Relaxed structures from a DFT study of the etch step (*N)2SiF2 + NH3(g) → (*N)SiF2(NH2) + *NH (NH3 breaking the Si-N back bond; once the site has reacted with 1 HF; the site also has a dative bond to *NH2) on β-Si3N4(0001) with 6.0 NH2 and 6.0 NH per nm²

They can include metastable forms and reference structures, such as a clean host or a free molecule. Learned potentials proposed many of the starting structures, and made any amorphous part.

A slab (F2H47N69Si45), relaxed in r2SCAN+rVV10 with the first 60 atoms held:
163
Lattice="13.1581 0 0 -6.5791 11.3953 0 0 0 25" pbc="T T F"
H 10.907 0.976 6
H 6.859 1.361 6
H 1.971 1.461 6
H 4.328 4.775 6
H 0.28 5.159 6
H 8.55 5.26 6
H -2.251 8.573 6
H 6.859 8.958 6
H 1.971 9.058 6
H 4.546 1.866 6.36
H -0.657 2.727 6.36
H 9.268 3.005 6.359
H -2.033 5.664 6.36
H 5.922 6.525 6.36
H 2.69 6.803 6.359
H 4.546 9.463 6.36
H -0.657 10.323 6.36
H -3.89 10.602 6.359
N 8.772 0 7.197
Si 10.487 0.212 7.197
Si 7.731 1.378 7.197
Si 1.52 2.207 7.197
N -0.203 2.392 7.197
N 4.609 2.426 7.197
N 8.752 2.779 7.197
N 2.193 3.798 7.197
Si 3.908 4.011 7.197
Si 1.152 5.177 7.197
Si 8.099 6.006 7.197
N -1.97 6.225 7.197
N 6.376 6.19 7.197
N 2.173 6.577 7.197
N -4.386 7.597 7.197
Si -2.672 7.809 7.197
Si 7.731 8.975 7.197
Si 1.52 9.804 7.197
N -0.203 9.989 7.197
N 4.609 10.023 7.197
N -4.406 10.375 7.197
N 4.386 0 8.649
N 10.985 1.02 8.649
N 1.97 1.372 8.649
N 6.782 1.406 8.649
Si 5.059 1.591 8.649
Si -1.152 2.42 8.649
Si 9.251 3.586 8.649
N -2.193 3.798 8.649
N 4.406 4.818 8.649
N 0.203 5.205 8.649
N 8.549 5.171 8.649
Si -1.52 5.39 8.649
Si 5.427 6.218 8.649
Si 2.672 7.384 8.649
N 4.386 7.597 8.649
N -2.173 8.617 8.649
N 1.97 8.969 8.649
N 6.782 9.003 8.649
Si 5.059 9.188 8.649
Si -1.152 10.017 8.649
Si -3.908 11.183 8.649
N 8.769 0.008 10.119
Si 10.485 0.185 10.09
Si 7.733 1.393 10.099
N -0.225 2.399 10.088
N 4.61 2.419 10.09
N 8.762 2.788 10.089
Si 3.903 4.001 10.11
Si 1.166 5.182 10.116
Si 8.086 6.012 10.099
N -1.951 6.21 10.094
N 6.364 6.193 10.086
N 2.18 6.593 10.1
N -4.377 7.595 10.134
Si -2.656 7.799 10.105
Si 7.745 8.986 10.1
Si 1.499 9.818 10.092
N -0.219 9.995 10.09
N 4.626 10.013 10.094
N -4.381 10.373 10.077
Si 1.506 2.157 10.18
N 2.182 3.772 10.184
Si -1.252 2.395 11.457
Si 9.226 3.61 11.541
N 4.391 4.836 11.549
N 8.52 5.169 11.547
Si 5.418 6.224 11.542
Si 2.685 7.453 11.532
N 1.955 9.01 11.544
N 4.395 0.013 11.627
N 10.98 0.982 11.556
N 6.794 1.435 11.551
Si 5.07 1.603 11.553
N 10.951 3.807 11.619
N 0.238 5.238 11.601
Si -1.498 5.397 11.556
N 4.399 7.617 11.625
N -2.129 8.575 11.557
N 6.805 9.008 11.554
Si 5.093 9.197 11.562
Si -1.164 10.009 11.553
Si -3.898 11.163 11.553
N 1.831 1.28 11.662
H 0.376 3.4 12.46
N -0.14 2.586 12.811
N -4.267 10.137 12.846
N 4.574 2.5 12.917
N 8.754 2.73 12.923
N -2.031 6.233 12.933
N 6.425 6.216 12.916
N -0.159 10.025 12.934
N 4.527 10.038 12.935
Si 10.465 0.216 13.032
Si 7.712 1.377 13.016
Si 3.95 4.083 13.043
Si 8.107 5.974 13.023
N 2.19 6.677 12.957
Si -2.684 7.816 13.021
Si 7.746 8.907 13.012
Si 1.533 9.823 13.02
Si 1.173 5.336 13.087
N 8.762 0.022 13.182
N 8.782 7.537 13.204
N 2.249 4.015 13.334
Si 1.208 1.451 13.392
F 0.22 0.176 13.536
H 4.128 1.864 13.571
H 9.487 2.756 13.625
H -0.684 2.952 13.592
H -2.448 5.598 13.611
H 2.966 6.615 13.614
H 6.07 6.855 13.627
H 4.129 9.4 13.621
H -3.62 10.233 13.618
H -0.516 10.68 13.629
F 2.66 0.948 14.037
H 2.004 3.501 14.197
N 10.947 1.156 14.412
N 6.717 1.325 14.423
N 8.636 5.118 14.436
N -2.198 8.664 14.445
N 6.739 8.848 14.415
N 4.482 4.939 14.452
N 0.136 5.255 14.461
N 2.084 9.039 14.459
H 6.024 2.046 14.557
H 8.26 4.195 14.596
H 5.469 5.044 14.633
H -0.575 5.966 14.551
H -1.215 8.858 14.571
H 6.14 9.647 14.566
H 1.758 8.105 14.656
H 11.877 0.979 14.768
N 0.992 2.195 15.03
H 10.28 1.134 15.17
H 7.166 1.053 15.284
H 0.128 2.615 15.339
H 3.972 4.711 15.294
H 0.599 5.062 15.338
H 8.602 5.679 15.277
H -2.633 8.352 15.302
H 7.244 8.618 15.259
H 2.054 9.626 15.281
H 1.441 1.706 15.788

A slab (F2H47N69Si45), relaxed in r2SCAN+rVV10 with the first 60 atoms held:
163
Lattice="13.1581 0 0 -6.5791 11.3953 0 0 0 25" pbc="T T F"
H 10.907 0.976 6
H 6.859 1.361 6
H 1.971 1.461 6
H 4.328 4.775 6
H 0.28 5.159 6
H 8.55 5.26 6
H -2.251 8.573 6
H 6.859 8.958 6
H 1.971 9.058 6
H 4.546 1.866 6.36
H -0.657 2.727 6.36
H 9.269 3.005 6.359
H -2.033 5.664 6.36
H 5.922 6.525 6.36
H 2.689 6.803 6.359
H 4.546 9.463 6.36
H -0.657 10.323 6.36
H -3.89 10.602 6.359
N 8.772 0 7.197
Si 10.487 0.212 7.197
Si 7.731 1.379 7.197
Si 1.52 2.207 7.197
N -0.203 2.392 7.197
N 4.609 2.426 7.197
N 8.752 2.779 7.197
N 2.193 3.798 7.197
Si 3.908 4.011 7.197
Si 1.152 5.177 7.197
Si 8.099 6.006 7.197
N -1.97 6.225 7.197
N 6.376 6.191 7.197
N 2.173 6.577 7.197
N -4.386 7.597 7.197
Si -2.672 7.809 7.197
Si 7.731 8.975 7.197
Si 1.52 9.804 7.197
N -0.203 9.989 7.197
N 4.609 10.023 7.197
N -4.406 10.375 7.197
N 4.386 0 8.649
N 10.985 1.02 8.649
N 1.97 1.372 8.649
N 6.783 1.406 8.649
Si 5.059 1.591 8.649
Si -1.152 2.42 8.649
Si 9.251 3.586 8.649
N -2.193 3.799 8.649
N 4.406 4.818 8.649
N 0.203 5.205 8.649
N 8.549 5.171 8.649
Si -1.52 5.389 8.649
Si 5.427 6.218 8.649
Si 2.672 7.384 8.649
N 4.386 7.597 8.649
N -2.173 8.617 8.649
N 1.97 8.969 8.649
N 6.782 9.003 8.649
Si 5.059 9.188 8.649
Si -1.152 10.017 8.649
Si -3.908 11.183 8.649
N 8.766 0.004 10.126
Si 10.485 0.2 10.097
Si 7.735 1.397 10.103
Si 1.5 2.211 10.094
N -0.224 2.399 10.094
N 4.63 2.422 10.09
N 8.762 2.796 10.099
Si 3.916 4 10.115
Si 1.158 5.188 10.124
Si 8.083 6.002 10.102
N -1.938 6.213 10.103
N 6.357 6.18 10.094
N 2.179 6.591 10.091
N 8.774 7.589 10.131
Si -2.661 7.793 10.102
Si 7.743 8.982 10.1
Si 1.508 9.807 10.099
N -0.215 9.986 10.092
N 4.618 10.015 10.091
N -4.382 10.369 10.089
N 2.195 3.797 10.174
N 1.988 1.327 11.461
Si -1.176 2.406 11.544
Si 2.682 7.41 11.539
Si -3.884 11.176 11.542
N 10.972 1.002 11.553
N 6.792 1.431 11.558
Si 5.069 1.592 11.551
Si 9.25 3.608 11.56
N 4.39 4.809 11.583
N 0.246 5.202 11.607
N 8.538 5.18 11.556
Si -1.481 5.385 11.569
Si 5.413 6.214 11.555
N 4.398 7.612 11.63
N -2.171 8.609 11.552
N 1.96 8.979 11.551
N 6.806 9.045 11.559
Si 5.085 9.196 11.551
Si -1.148 10.002 11.555
N -2.186 3.804 11.658
N -2.171 11.389 11.657
H 2.194 1.966 12.222
N 4.497 2.458 12.906
N 8.753 2.727 12.94
N -2.05 6.26 12.919
N 6.448 6.265 12.904
N 2.225 6.52 12.908
N -0.15 10 12.94
N 4.572 10.059 12.936
Si 10.463 0.224 13.019
Si 7.716 1.366 13.019
N -0.207 2.397 12.952
Si 8.131 6.038 13.007
Si -2.682 7.839 13.014
Si 7.723 8.993 13.031
Si 1.544 9.797 13.022
N -4.4 10.37 12.973
H 0.272 1.52 13.118
Si 3.94 4.065 13.092
Si 1.149 5.218 13.121
N 8.761 0.001 13.181
N -4.383 7.632 13.184
H 4.133 1.824 13.616
H 9.493 2.71 13.639
N 2.232 3.903 13.582
H -2.43 5.636 13.629
H 2.943 6.556 13.626
H 6.088 6.909 13.607
H 4.174 9.422 13.625
H -3.614 10.247 13.615
H -0.492 10.681 13.618
H -0.755 2.657 13.759
H 2.105 0.674 14.186
N 6.701 1.305 14.415
N 4.57 4.924 14.433
N 8.668 5.2 14.422
H -0.46 6.297 14.351
N -2.231 8.733 14.425
N 6.723 8.909 14.436
N 2.107 8.966 14.427
N 10.87 1.073 14.482
H 5.559 5.108 14.488
N 0.226 5.572 14.521
H 6.041 2.057 14.557
H 8.338 4.253 14.551
H 1.768 8.031 14.607
H -1.25 8.935 14.559
H 6.057 9.651 14.589
H 11.821 1.092 14.821
N 2.453 1.349 14.864
Si 1.948 2.962 14.969
H -0.211 4.836 15.054
H 10.256 0.821 15.245
H 7.166 1.06 15.277
H 4.146 4.765 15.334
H 8.6 5.731 15.278
H -2.657 8.398 15.278
H 7.22 8.681 15.286
H 2.093 9.521 15.272
F 0.452 3.029 15.547
H 2.672 0.881 15.731
F 2.762 3.505 16.239

A slab (F2H47N69Si45), relaxed in r2SCAN+rVV10 with the first 60 atoms held:
163
Lattice="13.1581 0 0 -6.5791 11.3953 0 0 0 25" pbc="T T F"
H 10.907 0.976 6
H 6.859 1.361 6
H 1.971 1.461 6
H 4.328 4.775 6
H 0.28 5.159 6
H 8.55 5.26 6
H -2.251 8.573 6
H 6.859 8.958 6
H 1.971 9.058 6
H 4.546 1.866 6.36
H -0.657 2.727 6.36
H 9.269 3.005 6.359
H -2.033 5.664 6.36
H 5.922 6.525 6.36
H 2.689 6.803 6.359
H 4.546 9.463 6.36
H -0.657 10.323 6.36
H -3.89 10.602 6.359
N 8.772 0 7.197
Si 10.487 0.212 7.197
Si 7.731 1.379 7.197
Si 1.52 2.207 7.197
N -0.203 2.392 7.197
N 4.609 2.426 7.197
N 8.752 2.779 7.197
N 2.193 3.798 7.197
Si 3.908 4.011 7.197
Si 1.152 5.177 7.197
Si 8.099 6.006 7.197
N -1.97 6.225 7.197
N 6.376 6.191 7.197
N 2.173 6.577 7.197
N -4.386 7.597 7.197
Si -2.672 7.809 7.197
Si 7.731 8.975 7.197
Si 1.52 9.804 7.197
N -0.203 9.989 7.197
N 4.609 10.023 7.197
N -4.406 10.375 7.197
N 4.386 0 8.649
N 10.985 1.02 8.649
N 1.97 1.372 8.649
N 6.783 1.406 8.649
Si 5.059 1.591 8.649
Si -1.152 2.42 8.649
Si 9.251 3.586 8.649
N -2.193 3.799 8.649
N 4.406 4.818 8.649
N 0.203 5.205 8.649
N 8.549 5.171 8.649
Si -1.52 5.389 8.649
Si 5.427 6.218 8.649
Si 2.672 7.384 8.649
N 4.386 7.597 8.649
N -2.173 8.617 8.649
N 1.97 8.969 8.649
N 6.782 9.003 8.649
Si 5.059 9.188 8.649
Si -1.152 10.017 8.649
Si -3.908 11.183 8.649
N 8.764 0.004 10.123
Si 10.483 0.201 10.097
Si 7.737 1.397 10.102
Si 1.501 2.213 10.091
N -0.223 2.389 10.097
N 4.632 2.424 10.09
N 8.759 2.799 10.098
Si 3.918 4.003 10.115
Si 1.158 5.19 10.128
Si 8.083 6.001 10.102
N -1.934 6.213 10.104
N 6.357 6.179 10.093
N 2.18 6.592 10.093
N 8.774 7.589 10.132
Si -2.66 7.793 10.103
Si 7.741 8.981 10.101
Si 1.507 9.808 10.098
N -0.216 9.984 10.091
N 4.618 10.017 10.089
N -4.388 10.372 10.089
N 2.196 3.799 10.179
N 10.96 1.005 11.547
N 2.028 1.345 11.463
Si 5.078 1.589 11.546
Si 2.689 7.418 11.534
N 1.958 8.979 11.55
Si -3.88 11.171 11.54
N 6.794 1.432 11.558
Si -1.185 2.399 11.552
Si 9.246 3.607 11.563
N 4.39 4.812 11.584
N 0.251 5.207 11.623
N 8.534 5.181 11.558
Si -1.483 5.383 11.572
Si 5.414 6.221 11.553
N 4.402 7.619 11.625
N -2.171 8.609 11.553
N 6.807 9.048 11.56
Si 5.086 9.206 11.554
Si -1.146 10 11.556
N -2.189 3.804 11.657
N -2.168 11.388 11.655
H 2.475 1.984 12.116
H 0.689 1.967 12.847
N 4.473 2.457 12.889
N 8.75 2.729 12.943
N -2.059 6.257 12.922
N 6.444 6.274 12.906
N 2.249 6.524 12.905
N -0.15 9.998 12.94
N 4.564 10.066 12.934
Si 10.468 0.239 13.028
Si 7.72 1.365 13.022
N -0.251 2.312 12.965
Si 8.128 6.041 13.008
Si -2.687 7.842 13.015
Si 7.723 9.001 13.032
Si 1.545 9.798 13.023
N -4.394 10.37 12.969
Si 3.939 4.07 13.092
Si 1.159 5.247 13.135
N -4.387 7.635 13.185
N 2.182 11.393 13.182
H 4.153 1.826 13.623
H 9.51 2.666 13.622
H -0.332 3.085 13.603
N 2.223 3.91 13.616
H -2.478 5.631 13.609
H 2.958 6.585 13.631
H 6.09 6.93 13.6
H 4.181 9.427 13.63
H -3.613 10.258 13.619
H -0.495 10.675 13.62
H 2.1 0.717 14.243
H -0.578 6.198 14.322
N 6.692 1.309 14.411
N 4.589 4.909 14.432
N 8.669 5.201 14.417
N -2.229 8.73 14.427
N 6.72 8.923 14.435
N 2.098 8.959 14.428
N 10.852 1.13 14.453
H 8.381 4.239 14.528
H 5.574 5.114 14.459
N 0.202 5.581 14.509
H 11.809 1.406 14.613
H 6.057 2.081 14.561
H 1.729 8.036 14.612
H -1.246 8.92 14.561
H 6.081 9.69 14.589
N 2.513 1.371 14.905
Si 2.007 2.98 15.028
H -0.057 4.884 15.187
H 10.391 0.814 15.294
H 7.165 1.065 15.27
H 4.182 4.771 15.342
H 8.592 5.717 15.283
H -2.657 8.393 15.278
H 7.22 8.693 15.283
H 2.089 9.518 15.27
F 0.51 3.06 15.595
H 2.742 0.89 15.763
F 2.826 3.543 16.283
